Relaxed crystal structures

KEuGeS4 (P21), relaxed in PBE:
{"group": "P2_1", "cell": {"a": 6.743, "b": 6.737, "c": 8.821, "beta": 107.14}, "sites": [["K", "2a", 0.2317, 0, 0.4345], ["Eu", "2a", 0.2697, 0.971, 0.9445], ["Ge", "2a", 0.2731, 0.5168, 0.1774], ["S", "2a", 0.0698, 0.5791, 0.9321], ["S", "2a", 0.0754, 0.5199, 0.3371], ["S", "2a", 0.4807, 0.2515, 0.775], ["S", "2a", 0.4713, 0.2445, 0.2042]]}

Li2EuGeS4 (I-42m), relaxed in PBE:
{"group": "I-42m", "cell": {"a": 6.556, "c": 7.737}, "sites": [["Eu", "2a", 0, 0, 0], ["Ge", "2b", 0, 0, 0.5], ["Li", "4d", 0, 0.5, 0.25], ["S", "8i", 0.1987, 0.1987, 0.3343]]}

KEuI3 (Cmcm), relaxed in PBE:
{"group": "Cmcm", "cell": {"a": 4.731, "b": 15.688, "c": 12.027}, "sites": [["Eu", "4a", 0, 0, 0], ["K", "4c", 0, 0.2519, 0.25], ["I", "4c", 0, 0.9203, 0.25], ["I", "8f", 0, 0.6365, 0.4385]]}

CsEuI3 (Pnma), relaxed in PBE:
{"group": "Pbnm", "cell": {"a": 8.773, "b": 9.122, "c": 12.656}, "sites": [["Eu", "4b", 0, 0.5, 0], ["Cs", "4c", 0.979, 0.0666, 0.25], ["I", "4c", 0.0815, 0.4856, 0.25], ["I", "8d", 0.7004, 0.2964, 0.0415]]}

Cs2BaEuI6 (P21/c), relaxed in PBE:
{"group": "P2_1/n", "cell": {"a": 8.916, "b": 9.361, "c": 12.871, "beta": 89.62}, "sites": [["Eu", "2a", 0, 0, 0], ["Ba", "2d", 0, 0, 0.5], ["Cs", "4e", 0.975, 0.5724, 0.2487], ["I", "4e", 0.0986, 0.9744, 0.2424], ["I", "4e", 0.7045, 0.8051, 0.0501], ["I", "4e", 0.8099, 0.2917, 0.0514]]}

Cs2BaEuI6 (R3), relaxed in PBE:
{"group": "R3", "cell": {"a": 9.202, "c": 22.685}, "sites": [["Eu", "3a", 0, 0, 0], ["Ba", "3a", 0, 0, 0.5009], ["Cs", "3a", 0, 0, 0.2762], ["Cs", "3a", 0, 0, 0.7761], ["I", "9b", 0.0844, 0.3336, 0.0758], ["I", "9b", 0.9273, 0.6871, 0.9129]]}

Cs2NaEuCl6 (Fm-3m), relaxed in PBE:
{"group": "Fm-3m", "cell": {"a": 11.006}, "sites": [["Eu", "4a", 0, 0, 0], ["Na", "4b", 0.5, 0.5, 0.5], ["Cs", "8c", 0.25, 0.25, 0.25], ["Cl", "24e", 0.2457, 0, 0]]}

Cs2BaEuI6 (P31c), relaxed in PBE:
{"group": "P31c", "cell": {"a": 9.241, "c": 15.916}, "sites": [["Eu", "2b", "1/3", "2/3", 0.609], ["Ba", "2b", "1/3", "2/3", 0.8859], ["Cs", "2a", 0, 0, 0.5833], ["Cs", "2b", "2/3", "1/3", 0.7994], ["I", "6c", 0.0243, 0.62, 0.4897], ["I", "6c", 0.09, 0.3663, 0.7373]]}

Cs2BaEuI6 (P31c), relaxed in PBE:
{"group": "P31c", "cell": {"a": 9.171, "c": 16.254}, "sites": [["Eu", "2b", "1/3", "2/3", 0.596], ["Ba", "2b", "1/3", "2/3", 0.8658], ["Cs", "2a", 0, 0, 0.5617], ["Cs", "2b", "2/3", "1/3", 0.6807], ["I", "6c", 0.9975, 0.5915, 0.4933], ["I", "6c", 0.0975, 0.3583, 0.723]]}
